Relaxed structures from a DFT study of Pt on Si's site at the perfect 60° dislocation in Si (Fd-3m)

They can include metastable forms and reference structures, such as a clean host or a free molecule. Learned potentials proposed many of the starting structures, and made any amorphous part.

The defect in the dipole's cell (PtSi575, charge -2), relaxed in r2SCAN:
576
Lattice="18.2425 -18.9558 -1.0481 21.6862 18.9558 0.6063 0 0 15.3992" pbc="T T T"
Si 17.631 -2.757 -0.056
Si 23.84 -0.389 -0.146
Si 25.976 0.467 -0.131
Si 19.833 -16.202 0.003
Si 15.506 -15.444 0.05
Si 22.111 -15.392 0.017
Si 15.48 -3.594 0.006
Si 22.117 -3.552 -0.023
Si 24.326 -2.727 0.003
Si 15.655 -13.091 0.12
Si 22.285 -13.028 0.066
Si 17.859 -12.253 0.079
Si 24.555 -12.263 0.11
Si 17.9 -9.892 0.099
Si 24.602 -9.87 0.11
Si 20.11 -9.081 0.079
Si 13.505 -6.828 0.136
Si 20.056 -6.718 0.051
Si 26.85 -6.647 0.131
Si 15.647 -5.946 0.082
Si 22.268 -5.918 0.054
Si 11.29 -3.174 0.138
Si 13.556 -9.145 0.161
Si 26.855 -9.072 0.172
Si 29.099 -5.76 0.196
Si 29.106 -3.305 0.156
Si 11.357 -9.871 0.321
Si 10.882 -0.926 0.327
Si 31.54 -2.642 0.35
Si 9.124 -6.135 0.469
Si 38.796 -0.436 0.511
Si 32.229 -0.333 0.458
Si 34.508 0.386 0.516
Si 6.905 -6.766 0.586
Si 9.132 -3.849 0.58
Si 4.965 -2.737 0.747
Si 34.974 2.719 0.703
Si 30.858 3.857 0.792
Si 33.062 6.78 0.846
Si 5.415 -0.402 0.961
Si 7.692 0.317 1.031
Si 1.134 0.417 0.969
Si 30.855 6.144 0.963
Si 8.396 2.623 1.129
Si 28.6 9.887 1.112
Si 29.026 1.055 1.252
Si 10.84 3.289 1.343
Si 10.845 5.742 1.299
Si 26.466 6.825 1.308
Si 13.088 9.054 1.321
Si 26.408 9.143 1.298
Si 24.29 13.066 1.344
Si 28.686 3.364 1.37
Si 17.686 5.907 1.442
Si 24.326 5.937 1.401
Si 13.096 6.63 1.366
Si 19.899 6.703 1.441
Si 19.838 9.066 1.404
Si 15.342 9.852 1.379
Si 22.049 9.874 1.377
Si 15.386 12.243 1.375
Si 22.085 12.233 1.392
Si 17.654 13.01 1.413
Si 24.433 15.42 1.412
Si 15.634 2.724 1.507
Si 17.846 3.543 1.534
Si 17.821 15.375 1.461
Si 20.097 16.183 1.471
Si 22.408 2.765 1.601
Si 24.586 3.598 1.588
Si 13.975 -0.457 1.677
Si 20.558 -0.403 1.749
Si 16.115 0.386 1.673
Si 27.214 -0.256 1.812
Si 22.739 0.415 1.774
Si 18.764 -15.399 1.94
Si 18.764 -3.562 1.885
Si 14.374 -2.808 1.925
Si 20.95 -2.752 1.88
Si 16.529 -16.248 1.964
Si 18.946 -13.04 1.994
Si 21.181 -12.23 1.992
Si 21.231 -9.864 2.003
Si 16.804 -9.098 2.029
Si 23.468 -9.071 2.024
Si 16.743 -6.744 2.008
Si 23.432 -6.69 1.99
Si 18.927 -5.924 1.968
Si 25.666 -5.87 2.031
Si 12.359 -3.902 2.042
Si 25.563 -3.48 1.957
Si 27.807 -2.583 2.016
Si 14.593 -12.267 2.053
Si 14.62 -9.929 2.084
Si 27.978 -9.923 2.115
Si 30.23 -6.627 2.144
Si 12.437 -6.184 2.113
Si 32.514 -5.89 2.247
Si 10.247 -9.153 2.282
Si 32.637 -3.506 2.283
Si 34.975 -2.771 2.346
Si 31.169 0.716 2.269
Si 10.23 -6.854 2.353
Si 35.502 -0.444 2.439
Si 5.855 -5.956 2.54
Si 8.109 -2.946 2.542
Si 37.765 0.373 2.453
Si 5.918 -3.626 2.64
Si 33.984 3.614 2.641
Si 31.785 2.934 2.668
Si 34.071 5.943 2.75
Si 10.834 -0.897 2.774
Si 2.18 -0.398 2.892
Si 4.46 0.417 2.931
Si 29.738 6.865 2.916
Si 8.554 -0.662 2.952
Si 4.957 2.749 2.988
Si 29.706 9.16 3.002
Si 7.298 3.473 3.057
Si 7.426 5.861 3.091
Si 27.64 5.901 3.099
Si 9.712 6.6 3.2
Si 11.963 9.898 3.227
Si 25.317 9.923 3.221
Si 12.151 2.622 3.325
Si 14.29 5.871 3.312
Si 23.21 6.72 3.323
Si 16.481 9.061 3.314
Si 23.142 9.074 3.294
Si 18.719 9.849 3.328
Si 18.764 12.216 3.335
Si 25.338 12.255 3.255
Si 20.999 13.023 3.327
Si 14.401 3.489 3.393
Si 21.024 5.911 3.371
Si 16.525 6.683 3.353
Si 21.17 15.382 3.384
Si 23.407 16.223 3.365
Si 12.683 0.301 3.502
Si 19.018 2.746 3.479
Si 25.831 2.884 3.527
Si 21.208 3.553 3.473
Si 17.227 -0.425 3.64
Si 19.393 0.398 3.642
Pt 28.054 3.645 3.598
Si 23.958 -0.37 3.718
Si 26.128 0.526 3.746
Si 22.124 -3.543 3.824
Si 17.634 -2.77 3.8
Si 19.835 -16.199 3.851
Si 15.462 -15.441 3.896
Si 22.109 -15.384 3.865
Si 22.285 -13.023 3.915
Si 17.853 -12.255 3.926
Si 17.897 -9.893 3.947
Si 20.109 -9.081 3.926
Si 20.057 -6.715 3.897
Si 15.637 -5.964 3.937
Si 22.272 -5.913 3.901
Si 15.486 -3.607 3.85
Si 11.21 -3 3.852
Si 24.344 -2.726 3.854
Si 15.643 -13.087 3.959
Si 24.554 -12.259 3.957
Si 24.601 -9.869 3.957
Si 13.537 -9.196 4.039
Si 26.854 -9.074 4.02
Si 13.506 -6.882 4.04
Si 26.845 -6.65 3.978
Si 29.091 -5.764 4.04
Si 29.086 -3.313 3.995
Si 11.326 -9.922 4.175
Si 31.503 -2.647 4.189
Si 32.05 -0.309 4.211
Si 9.128 -6.099 4.308
Si 34.398 0.402 4.325
Si 6.911 -6.76 4.431
Si 9.121 -3.798 4.405
Si 38.808 -0.444 4.36
Si 30.522 3.785 4.482
Si 4.99 -2.739 4.614
Si 34.907 2.731 4.55
Si 33 6.72 4.707
Si 1.122 0.423 4.809
Si 30.778 6.066 4.811
Si 5.517 -0.415 4.853
Si 7.862 0.295 4.969
Si 8.431 2.629 4.991
Si 26.485 6.739 5.032
Si 28.603 9.884 4.959
Si 26.423 9.084 5.085
Si 10.855 3.296 5.202
Si 10.851 5.746 5.153
Si 24.325 5.919 5.238
Si 13.099 6.631 5.216
Si 13.089 9.055 5.172
Si 15.342 9.851 5.229
Si 22.05 9.871 5.225
Si 15.386 12.241 5.226
Si 22.087 12.232 5.243
Si 24.296 13.062 5.201
Si 24.506 3.567 5.349
Si 17.682 5.901 5.292
Si 19.897 6.699 5.29
Si 19.838 9.063 5.254
Si 17.654 13.004 5.262
Si 17.823 15.366 5.308
Si 24.45 15.419 5.274
Si 20.095 16.178 5.317
Si 15.622 2.721 5.351
Si 22.347 2.744 5.405
Si 17.841 3.535 5.379
Si 13.841 -0.505 5.498
Si 16.011 0.372 5.506
Si 20.56 -0.417 5.577
Si 22.727 0.401 5.581
Si 18.763 -3.574 5.737
Si 20.947 -2.764 5.729
Si 27.238 -0.346 5.742
Si 28.637 2.747 5.656
Si 16.515 -16.245 5.796
Si 18.757 -15.403 5.784
Si 18.939 -13.045 5.842
Si 21.175 -12.237 5.842
Si 23.419 -6.705 5.841
Si 18.93 -5.933 5.818
Si 12.283 -3.742 5.806
Si 25.541 -3.517 5.812
Si 14.372 -2.816 5.761
Si 14.591 -12.292 5.904
Si 14.625 -9.963 5.941
Si 21.224 -9.871 5.853
Si 16.799 -9.104 5.878
Si 23.461 -9.083 5.873
Si 16.745 -6.748 5.857
Si 12.381 -6.069 5.93
Si 25.654 -5.897 5.884
Si 27.788 -2.661 5.882
Si 27.979 -9.918 5.965
Si 30.229 -6.618 5.993
Si 10.238 -9.155 6.128
Si 32.513 -5.878 6.091
Si 32.637 -3.488 6.122
Si 10.214 -6.849 6.193
Si 34.977 -2.766 6.184
Si 35.468 -0.434 6.24
Si 31.376 0.63 6.237
Si 37.749 0.375 6.277
Si 5.872 -5.955 6.393
Si 8.17 -2.948 6.415
Si 5.962 -3.621 6.503
Si 31.579 2.964 6.473
Si 33.843 3.626 6.454
Si 29.12 0.705 6.624
Si 34.061 5.94 6.602
Si 2.158 -0.393 6.72
Si 4.419 0.43 6.739
Si 4.958 2.755 6.829
Si 29.711 6.828 6.785
Si 8.755 -0.721 6.91
Si 7.3 3.488 6.897
Si 7.426 5.872 6.936
Si 29.7 9.134 6.851
Si 27.51 6.144 7.024
Si 9.713 6.607 7.048
Si 25.345 9.872 7.047
Si 23.15 9.074 7.138
Si 11.964 9.904 7.076
Si 25.361 12.222 7.09
Si 12.154 2.591 7.183
Si 14.398 3.479 7.245
Si 14.286 5.863 7.164
Si 21.033 5.906 7.216
Si 16.521 6.678 7.202
Si 23.221 6.721 7.164
Si 16.479 9.057 7.163
Si 18.715 9.847 7.176
Si 18.76 12.213 7.184
Si 20.994 13.02 7.175
Si 21.161 15.378 7.23
Si 23.391 16.229 7.204
Si 19.016 2.744 7.325
Si 25.544 2.765 7.314
Si 21.207 3.547 7.316
Si 27.552 3.876 7.323
Si 12.749 0.275 7.427
Si 17.224 -0.421 7.455
Si 19.403 0.395 7.471
Si 17.626 -2.765 7.642
Si 23.822 -0.415 7.556
Si 25.963 0.42 7.577
Si 19.834 -16.203 7.695
Si 15.434 -15.442 7.717
Si 22.112 -15.393 7.712
Si 20.048 -6.726 7.75
Si 15.475 -3.601 7.704
Si 22.106 -3.566 7.677
Si 24.315 -2.751 7.704
Si 15.639 -13.094 7.813
Si 22.285 -13.029 7.764
Si 17.848 -12.259 7.774
Si 24.555 -12.264 7.809
Si 17.892 -9.899 7.796
Si 24.601 -9.873 7.809
Si 20.103 -9.089 7.776
Si 13.496 -6.839 7.836
Si 26.847 -6.652 7.831
Si 15.639 -5.956 7.781
Si 22.26 -5.93 7.753
Si 11.288 -3.179 7.838
Si 13.54 -9.16 7.862
Si 26.855 -9.076 7.872
Si 29.097 -5.764 7.898
Si 29.098 -3.312 7.859
Si 11.338 -9.891 8.026
Si 31.54 -2.637 8.049
Si 10.882 -0.93 8.025
Si 9.121 -6.143 8.169
Si 38.793 -0.438 8.204
Si 32.259 -0.333 8.157
Si 34.519 0.388 8.212
Si 6.905 -6.784 8.287
Si 9.131 -3.856 8.28
Si 34.866 2.738 8.35
Si 4.965 -2.739 8.444
Si 30.764 3.823 8.559
Si 33.023 6.756 8.558
Si 5.416 -0.403 8.659
Si 7.692 0.317 8.73
Si 1.132 0.416 8.663
Si 30.806 6.111 8.677
Si 8.4 2.623 8.829
Si 28.597 9.863 8.817
Si 29.059 0.862 9.012
Si 10.843 3.29 9.043
Si 10.846 5.743 8.999
Si 26.446 6.811 9.006
Si 13.089 9.055 9.02
Si 26.398 9.13 8.99
Si 24.293 13.058 9.024
Si 17.686 5.906 9.138
Si 24.304 5.93 9.1
Si 13.097 6.63 9.065
Si 19.899 6.702 9.133
Si 19.84 9.064 9.099
Si 15.342 9.854 9.077
Si 22.051 9.871 9.069
Si 15.385 12.247 9.073
Si 22.086 12.231 9.086
Si 17.654 13.01 9.11
Si 24.435 15.415 9.101
Si 15.632 2.722 9.204
Si 28.656 3.122 9.169
Si 17.844 3.541 9.227
Si 24.458 3.578 9.227
Si 17.821 15.375 9.157
Si 20.097 16.181 9.167
Si 22.312 2.741 9.274
Si 13.974 -0.46 9.375
Si 20.541 -0.417 9.448
Si 16.115 0.384 9.371
Si 27.167 -0.319 9.542
Si 22.718 0.399 9.469
Si 16.505 -16.246 9.624
Si 18.749 -15.401 9.618
Si 18.756 -3.571 9.584
Si 14.372 -2.811 9.623
Si 20.941 -2.764 9.58
Si 18.941 -13.044 9.687
Si 14.588 -12.272 9.75
Si 21.177 -12.236 9.688
Si 21.225 -9.87 9.701
Si 16.801 -9.103 9.727
Si 23.462 -9.08 9.723
Si 16.738 -6.749 9.706
Si 23.422 -6.703 9.69
Si 18.923 -5.931 9.667
Si 25.656 -5.891 9.733
Si 12.357 -3.906 9.741
Si 25.544 -3.51 9.661
Si 27.784 -2.628 9.728
Si 14.617 -9.933 9.782
Si 27.979 -9.923 9.816
Si 30.23 -6.626 9.846
Si 12.433 -6.19 9.813
Si 32.515 -5.887 9.946
Si 10.239 -9.164 9.99
Si 32.638 -3.501 9.982
Si 34.978 -2.768 10.041
Si 31.217 0.683 10.003
Si 10.226 -6.863 10.055
Si 35.51 -0.442 10.137
Si 37.769 0.372 10.149
Si 5.855 -5.955 10.236
Si 8.11 -2.945 10.24
Si 5.919 -3.626 10.337
Si 33.971 3.603 10.346
Si 31.769 2.929 10.414
Si 10.835 -0.895 10.471
Si 34.066 5.935 10.451
Si 2.179 -0.4 10.587
Si 4.458 0.417 10.627
Si 8.555 -0.661 10.65
Si 4.956 2.749 10.685
Si 29.722 6.828 10.653
Si 29.698 9.132 10.715
Si 7.298 3.472 10.755
Si 7.426 5.861 10.791
Si 27.555 6.051 10.921
Si 9.712 6.599 10.9
Si 11.964 9.898 10.927
Si 25.305 9.944 10.906
Si 25.332 12.27 10.943
Si 12.155 2.624 11.026
Si 14.292 5.872 11.011
Si 23.197 6.726 11.023
Si 16.483 9.062 11.011
Si 23.137 9.081 10.992
Si 18.722 9.849 11.025
Si 18.765 12.216 11.032
Si 21.001 13.022 11.023
Si 14.407 3.49 11.095
Si 27.643 3.73 11.148
Si 21.014 5.913 11.07
Si 16.528 6.683 11.051
Si 21.17 15.381 11.081
Si 23.408 16.219 11.058
Si 12.685 0.303 11.201
Si 19.002 2.745 11.182
Si 25.563 2.793 11.171
Si 21.184 3.556 11.178
Si 17.224 -0.425 11.34
Si 19.389 0.398 11.343
Si 23.924 -0.393 11.424
Si 19.823 -16.199 11.538
Si 15.487 -3.603 11.55
Si 22.112 -3.555 11.526
Si 17.635 -2.768 11.5
Si 26.088 0.485 11.458
Si 15.496 -15.443 11.579
Si 22.101 -15.386 11.557
Si 22.282 -13.024 11.612
Si 17.858 -12.255 11.622
Si 17.899 -9.894 11.645
Si 20.109 -9.084 11.625
Si 20.054 -6.719 11.597
Si 15.642 -5.958 11.636
Si 22.267 -5.921 11.602
Si 11.212 -2.996 11.551
Si 24.328 -2.741 11.556
Si 15.651 -13.087 11.653
Si 24.551 -12.261 11.656
Si 24.6 -9.871 11.657
Si 13.552 -9.185 11.741
Si 26.853 -9.076 11.721
Si 13.513 -6.873 11.74
Si 26.844 -6.653 11.68
Si 29.092 -5.767 11.744
Si 29.087 -3.317 11.703
Si 11.346 -9.906 11.88
Si 31.509 -2.652 11.896
Si 32.079 -0.32 11.946
Si 9.131 -6.09 12.007
Si 34.421 0.396 12.035
Si 6.915 -6.747 12.13
Si 9.124 -3.791 12.105
Si 38.808 -0.442 12.06
Si 34.96 2.719 12.23
Si 4.989 -2.736 12.31
Si 30.819 3.786 12.421
Si 33.032 6.74 12.414
Si 1.123 0.42 12.507
Si 30.816 6.085 12.536
Si 5.515 -0.412 12.55
Si 7.861 0.296 12.668
Si 8.43 2.63 12.69
Si 28.601 9.9 12.664
Si 26.423 6.881 12.794
Si 26.391 9.187 12.809
Si 10.856 3.297 12.901
Si 10.851 5.747 12.853
Si 24.305 5.946 12.946
Si 13.101 6.631 12.916
Si 13.091 9.054 12.871
Si 15.344 9.851 12.928
Si 22.049 9.875 12.927
Si 15.389 12.242 12.925
Si 22.086 12.236 12.942
Si 24.293 13.068 12.899
Si 17.683 5.903 12.994
Si 19.896 6.701 12.994
Si 19.838 9.065 12.955
Si 17.657 13.006 12.96
Si 17.824 15.369 13.007
Si 24.448 15.423 12.972
Si 20.097 16.179 13.015
Si 15.628 2.725 13.058
Si 22.317 2.757 13.12
Si 28.746 3.017 13.069
Si 17.849 3.538 13.092
Si 24.463 3.593 13.082
Si 13.843 -0.501 13.199
Si 16.013 0.376 13.208
Si 20.556 -0.412 13.28
Si 22.719 0.413 13.288
Si 18.765 -3.569 13.438
Si 20.948 -2.759 13.43
Si 27.265 -0.299 13.449
Si 16.532 -16.246 13.495
Si 18.767 -15.404 13.482
Si 18.942 -13.044 13.541
Si 21.178 -12.235 13.541
Si 23.424 -6.698 13.542
Si 18.934 -5.928 13.518
Si 12.287 -3.734 13.505
Si 25.552 -3.498 13.513
Si 14.376 -2.81 13.462
Si 14.621 -12.28 13.604
Si 14.642 -9.952 13.641
Si 21.227 -9.868 13.553
Si 16.812 -9.096 13.578
Si 23.464 -9.078 13.574
Si 16.751 -6.741 13.557
Si 12.388 -6.059 13.63
Si 25.659 -5.884 13.585
Si 27.801 -2.626 13.584
Si 27.979 -9.919 13.665
Si 30.231 -6.621 13.694
Si 10.25 -9.137 13.827
Si 32.516 -5.883 13.793
Si 32.641 -3.496 13.826
Si 10.221 -6.835 13.893
Si 34.979 -2.768 13.886
Si 31.367 0.66 13.949
Si 35.477 -0.437 13.953
Si 37.756 0.375 13.983
Si 5.87 -5.942 14.091
Si 8.171 -2.943 14.115
Si 5.961 -3.612 14.201
Si 29.092 0.941 14.182
Si 34.05 3.616 14.199
Si 31.867 2.94 14.261
Si 34.103 5.945 14.302
Si 2.157 -0.392 14.422
Si 4.418 0.429 14.44
Si 4.949 2.755 14.526
Si 29.726 6.859 14.487
Si 8.756 -0.717 14.609
Si 7.294 3.488 14.596
Si 7.424 5.871 14.636
Si 29.71 9.159 14.552
Si 27.508 6.22 14.713
Si 9.711 6.606 14.748
Si 27.595 3.948 14.843
Si 23.146 9.084 14.846
Si 11.965 9.902 14.776
Si 25.328 9.917 14.777
Si 25.352 12.255 14.805
Si 12.154 2.593 14.884
Si 14.398 3.48 14.948
Si 14.287 5.864 14.865
Si 21.031 5.912 14.925
Si 16.522 6.679 14.904
Si 23.214 6.731 14.88
Si 16.48 9.058 14.863
Si 18.716 9.849 14.878
Si 18.76 12.215 14.885
Si 20.995 13.022 14.877
Si 21.161 15.381 14.932
Si 23.391 16.228 14.907
Si 19.036 2.751 15.044
Si 25.598 2.821 15.012
Si 12.749 0.278 15.128
Si 21.232 3.556 15.053
Si 17.228 -0.415 15.158
Si 19.407 0.402 15.177
